Relaxed structures: Fd-3m Si(100) on P63/m Si3N4(10-10)

6 cells of Si(100) on 4 of Si3N4(10-10), with [011] along [1-210]; the film is strained by +0.8% and −1.1% in the plane and +0.2% along its normal. The learned potential PET-MAD placed the film on the substrate, for up to three pairs of terminations. DFT then relaxed up to 6 Å on each side of the interface, with the rest of the substrate held and the rest of the film rigid, and the same atoms of each slab alone.

The interface (H12N96Si174), relaxed in r2SCAN+rVV10:
282
Lattice="0 7.5971 0 -11.6109 0 0 0 0 56" pbc="T T F"
N -9.431 3.792 6.756
N -6.529 3.792 6.756
N -3.626 3.792 6.756
N -0.723 3.792 6.756
N -9.435 6.566 6.874
N -6.533 6.566 6.874
N -3.63 6.566 6.874
N -0.727 6.566 6.874
Si -10.887 7.366 6.936
Si -7.984 7.366 6.936
Si -5.082 7.366 6.936
Si -2.179 7.366 6.936
N -10.886 1.39 7.058
N -7.983 1.39 7.058
N -5.08 1.39 7.058
N -2.178 1.39 7.058
Si -9.434 2.332 7.462
Si -6.531 2.332 7.462
Si -3.629 2.332 7.462
Si -0.726 2.332 7.462
Si -9.433 5.009 7.83
Si -6.53 5.009 7.83
Si -3.628 5.009 7.83
Si -0.725 5.009 7.83
N -10.885 5.274 8.785
N -7.982 5.274 8.785
N -5.079 5.274 8.785
N -2.177 5.274 8.785
N -9.434 2.349 9.219
N -6.531 2.349 9.219
N -3.628 2.349 9.219
N -0.725 2.349 9.219
Si -10.885 2.409 10.161
Si -7.982 2.409 10.161
Si -5.079 2.409 10.161
Si -2.177 2.409 10.161
Si -10.887 5.399 10.521
Si -7.984 5.399 10.521
Si -5.081 5.399 10.521
Si -2.179 5.399 10.521
N -9.436 6.233 10.964
N -6.533 6.233 10.964
N -3.63 6.233 10.964
N -0.728 6.233 10.964
N -10.886 1.015 11.18
N -7.983 1.015 11.18
N -5.08 1.015 11.18
N -2.177 1.015 11.18
N -10.886 3.803 11.186
N -7.983 3.803 11.186
N -5.08 3.803 11.186
N -2.177 3.803 11.186
Si -9.434 0.215 11.672
Si -6.531 0.215 11.672
Si -3.628 0.215 11.672
Si -0.726 0.215 11.672
Si -10.885 3.583 12.908
Si -7.982 3.583 12.908
Si -5.08 3.583 12.908
Si -2.177 3.583 12.908
N -9.434 0 13.387
N -6.531 0 13.387
N -3.628 0 13.387
N -0.726 0 13.387
N -9.434 2.776 13.407
N -6.531 2.776 13.407
N -3.628 2.776 13.407
N -0.726 2.776 13.407
N -10.885 5.169 13.608
N -7.982 5.169 13.608
N -5.08 5.169 13.608
N -2.177 5.169 13.608
Si -9.434 6.005 14.058
Si -6.531 6.005 14.058
Si -3.628 6.005 14.058
Si -0.726 6.005 14.058
Si -9.434 1.377 14.431
Si -6.531 1.377 14.431
Si -3.628 1.377 14.431
Si -0.726 1.377 14.431
N -10.885 1.406 15.379
N -7.982 1.406 15.379
N -5.08 1.406 15.379
N -2.177 1.406 15.379
N -9.434 6.191 15.781
N -6.531 6.191 15.781
N -3.628 6.191 15.781
N -0.726 6.191 15.781
Si -10.885 6.22 16.73
Si -7.982 6.22 16.73
Si -5.08 6.22 16.73
Si -2.177 6.22 16.73
Si -10.885 1.592 17.102
Si -7.982 1.592 17.102
Si -5.08 1.592 17.102
Si -2.177 1.592 17.102
N -9.434 2.428 17.552
N -6.531 2.428 17.552
N -3.628 2.428 17.552
N -0.726 2.428 17.552
N -10.885 0 17.773
N -7.982 0 17.773
N -5.08 0 17.773
N -2.177 0 17.773
N -10.885 4.821 17.752
N -7.982 4.821 17.752
N -5.08 4.821 17.752
N -2.177 4.821 17.752
Si -9.434 4.014 18.252
Si -6.531 4.014 18.252
Si -3.628 4.014 18.252
Si -0.726 4.014 18.252
Si -10.885 7.382 19.488
Si -7.982 7.382 19.488
Si -5.08 7.382 19.488
Si -2.177 7.382 19.488
N -9.439 3.825 19.958
N -6.531 3.816 19.964
N -3.623 3.825 19.957
N -0.725 3.827 19.956
N -9.437 6.582 20.022
N -6.531 6.581 20.018
N -3.625 6.582 20.022
N -0.726 6.584 20.037
N -7.988 1.389 20.121
N -5.074 1.389 20.121
N -10.886 1.387 20.161
N -2.175 1.387 20.161
Si -9.423 2.226 20.584
Si -6.531 2.206 20.583
Si -3.638 2.226 20.583
Si -0.725 2.232 20.581
Si -9.425 5.173 21.052
Si -6.531 5.172 21.052
Si -3.637 5.173 21.052
Si -0.725 5.163 21.056
N -10.881 5.164 22.028
N -7.982 5.183 22.015
N -5.08 5.183 22.015
N -2.181 5.164 22.028
N -6.53 2.327 22.279
N -9.409 2.468 22.287
N -3.652 2.469 22.286
N -0.725 2.521 22.291
Si -7.967 2.309 23.235
Si -5.094 2.309 23.235
Si -10.866 2.363 23.18
Si -2.195 2.363 23.18
N -10.89 0.69 23.666
N -2.171 0.69 23.665
Si -10.839 5.106 23.781
Si -7.961 5.141 23.777
Si -5.1 5.141 23.777
Si -2.221 5.106 23.78
N -8.027 0.72 23.932
N -5.034 0.72 23.932
Si -0.725 7.553 23.957
N -9.429 5.944 24.295
N -3.632 5.944 24.295
N -0.725 5.914 24.25
N -6.53 5.977 24.283
N -10.806 3.521 24.448
N -7.841 3.548 24.408
N -5.22 3.548 24.408
N -2.254 3.521 24.447
Si -9.494 0.055 24.561
Si -6.53 0.073 24.599
Si -3.566 0.056 24.561
Si -6.53 3.377 25.811
Si -10.429 3.28 26.209
Si -2.63 3.28 26.209
Si -10.246 0.896 26.576
Si -2.813 0.896 26.576
Si -6.53 1.035 26.63
Si -8.407 4.033 27.349
Si -4.652 4.033 27.349
Si -0.724 3.927 27.478
Si -0.724 0.296 27.569
Si -8.405 0.462 27.9
Si -4.654 0.462 27.899
Si -0.724 5.908 28.845
Si -8.456 5.928 28.869
Si -4.603 5.928 28.87
Si -0.724 2.174 29.026
Si -8.456 2.412 29.106
Si -4.603 2.411 29.106
Si -10.397 6.016 30.258
Si -6.529 6 30.273
Si -2.661 6.016 30.258
Si -10.41 2.262 30.372
Si -6.529 2.292 30.402
Si -2.649 2.262 30.372
Si -10.4 0.349 31.705
Si -6.53 0.349 31.705
Si -2.659 0.349 31.705
Si -10.4 4.148 31.705
Si -6.53 4.148 31.705
Si -2.659 4.148 31.705
Si -8.465 0.35 33.051
Si -4.595 0.35 33.051
Si -0.724 0.35 33.051
Si -8.465 4.148 33.051
Si -4.595 4.148 33.051
Si -0.724 4.148 33.051
Si -8.465 2.248 34.426
Si -4.595 2.248 34.426
Si -0.724 2.248 34.426
Si -8.465 6.047 34.426
Si -4.595 6.047 34.426
Si -0.724 6.047 34.426
Si -10.4 2.249 35.772
Si -6.53 2.249 35.772
Si -2.659 2.249 35.772
Si -10.4 6.047 35.772
Si -6.53 6.047 35.772
Si -2.659 6.047 35.772
Si -10.4 0.349 37.146
Si -6.53 0.349 37.146
Si -2.659 0.349 37.146
Si -10.4 4.148 37.146
Si -6.53 4.148 37.146
Si -2.659 4.148 37.146
Si -8.465 0.35 38.492
Si -4.595 0.35 38.492
Si -0.724 0.35 38.492
Si -8.465 4.148 38.492
Si -4.595 4.148 38.492
Si -0.724 4.148 38.492
Si -8.465 2.248 39.866
Si -4.595 2.248 39.866
Si -0.724 2.248 39.866
Si -8.465 6.047 39.866
Si -4.595 6.047 39.866
Si -0.724 6.047 39.866
Si -10.4 2.249 41.212
Si -6.53 2.249 41.212
Si -2.659 2.249 41.212
Si -10.4 6.047 41.212
Si -6.53 6.047 41.212
Si -2.659 6.047 41.212
Si -10.4 0.349 42.587
Si -6.53 0.349 42.587
Si -2.659 0.349 42.587
Si -10.4 4.148 42.587
Si -6.53 4.148 42.587
Si -2.659 4.148 42.587
Si -8.465 0.35 43.928
Si -4.594 0.35 43.928
Si -0.724 0.35 43.928
Si -8.465 4.149 43.928
Si -4.594 4.149 43.928
Si -0.724 4.149 43.928
Si -8.437 2.25 45.302
Si -4.567 2.25 45.302
Si -0.697 2.25 45.302
Si -8.437 6.049 45.302
Si -4.567 6.049 45.302
Si -0.697 6.049 45.302
Si -10.368 2.258 46.645
Si -6.498 2.258 46.645
Si -2.627 2.258 46.645
Si -10.368 6.056 46.645
Si -6.498 6.056 46.645
Si -2.627 6.056 46.645
Si -10.692 0.358 47.953
Si -6.822 0.358 47.953
Si -2.951 0.358 47.953
Si -10.692 4.156 47.953
Si -6.822 4.156 47.953
Si -2.951 4.156 47.953
H -8.285 0.361 48.196
H -4.414 0.361 48.196
H -0.544 0.361 48.196
H -8.285 4.159 48.196
H -4.414 4.159 48.196
H -0.544 4.159 48.196
H -10.104 0.356 49.316
H -6.234 0.356 49.316
H -2.364 0.356 49.316
H -10.104 4.155 49.316
H -6.234 4.155 49.316
H -2.364 4.155 49.316

The strained slab of Fd-3m Si(100) alone (H12Si102), relaxed in r2SCAN+rVV10:
114
Lattice="0 7.5971 0 -11.6109 0 0 0 0 38.4" pbc="T T F"
Si -10.426 0.913 7.636
Si -2.632 0.907 7.615
Si -6.527 3.569 7.557
Si -6.527 1.342 8.282
Si -10.36 3.123 8.288
Si -2.696 3.117 8.288
Si -8.559 0.452 9.032
Si -4.492 0.453 9.031
Si -0.729 0.488 9.008
Si -8.349 4.068 9.016
Si -4.705 4.069 9.017
Si -0.724 4.093 9.081
Si -8.462 6.058 10.326
Si -4.593 6.059 10.326
Si -0.723 6.106 10.335
Si -0.722 2.22 10.569
Si -8.458 2.266 10.557
Si -4.595 2.266 10.556
Si -10.397 6.063 11.739
Si -6.528 6.073 11.736
Si -2.659 6.063 11.739
Si -10.394 2.265 11.873
Si -6.527 2.28 11.873
Si -2.66 2.266 11.874
Si -10.398 0.37 13.188
Si -6.528 0.37 13.188
Si -2.658 0.37 13.188
Si -10.398 4.169 13.188
Si -6.528 4.169 13.188
Si -2.658 4.169 13.188
Si -8.463 0.37 14.534
Si -4.593 0.37 14.534
Si -0.723 0.37 14.534
Si -8.463 4.169 14.534
Si -4.593 4.169 14.534
Si -0.723 4.169 14.534
Si -8.463 2.269 15.908
Si -4.593 2.269 15.908
Si -0.723 2.269 15.908
Si -8.463 6.068 15.908
Si -4.593 6.068 15.908
Si -0.723 6.068 15.908
Si -10.398 2.27 17.255
Si -6.528 2.27 17.255
Si -2.658 2.27 17.255
Si -10.398 6.068 17.255
Si -6.528 6.068 17.255
Si -2.658 6.068 17.255
Si -10.398 0.37 18.629
Si -6.528 0.37 18.629
Si -2.658 0.37 18.629
Si -10.398 4.169 18.629
Si -6.528 4.169 18.629
Si -2.658 4.169 18.629
Si -8.463 0.37 19.975
Si -4.593 0.37 19.975
Si -0.723 0.37 19.975
Si -8.463 4.169 19.975
Si -4.593 4.169 19.975
Si -0.723 4.169 19.975
Si -8.463 2.269 21.349
Si -4.593 2.269 21.349
Si -0.723 2.269 21.349
Si -8.463 6.068 21.349
Si -4.593 6.068 21.349
Si -0.723 6.068 21.349
Si -10.398 2.27 22.695
Si -6.528 2.27 22.695
Si -2.658 2.27 22.695
Si -10.398 6.068 22.695
Si -6.528 6.068 22.695
Si -2.658 6.068 22.695
Si -10.398 0.37 24.069
Si -6.528 0.37 24.069
Si -2.658 0.37 24.069
Si -10.398 4.169 24.069
Si -6.528 4.169 24.069
Si -2.658 4.169 24.069
Si -8.463 0.371 25.41
Si -4.593 0.371 25.41
Si -0.722 0.371 25.41
Si -8.463 4.17 25.41
Si -4.593 4.17 25.41
Si -0.722 4.17 25.41
Si -8.436 2.271 26.785
Si -4.565 2.271 26.785
Si -0.695 2.271 26.785
Si -8.436 6.07 26.785
Si -4.565 6.07 26.785
Si -0.695 6.07 26.785
Si -10.366 2.279 28.127
Si -6.496 2.279 28.127
Si -2.626 2.279 28.127
Si -10.366 6.077 28.127
Si -6.496 6.077 28.127
Si -2.626 6.077 28.127
Si -10.69 0.379 29.436
Si -6.82 0.379 29.436
Si -2.95 0.379 29.436
Si -10.69 4.177 29.436
Si -6.82 4.177 29.436
Si -2.95 4.177 29.436
H -8.283 0.382 29.679
H -4.413 0.382 29.679
H -0.542 0.382 29.679
H -8.283 4.18 29.679
H -4.413 4.18 29.679
H -0.542 4.18 29.679
H -10.102 0.377 30.798
H -6.232 0.377 30.798
H -2.362 0.377 30.798
H -10.102 4.176 30.798
H -6.232 4.176 30.798
H -2.362 4.176 30.798
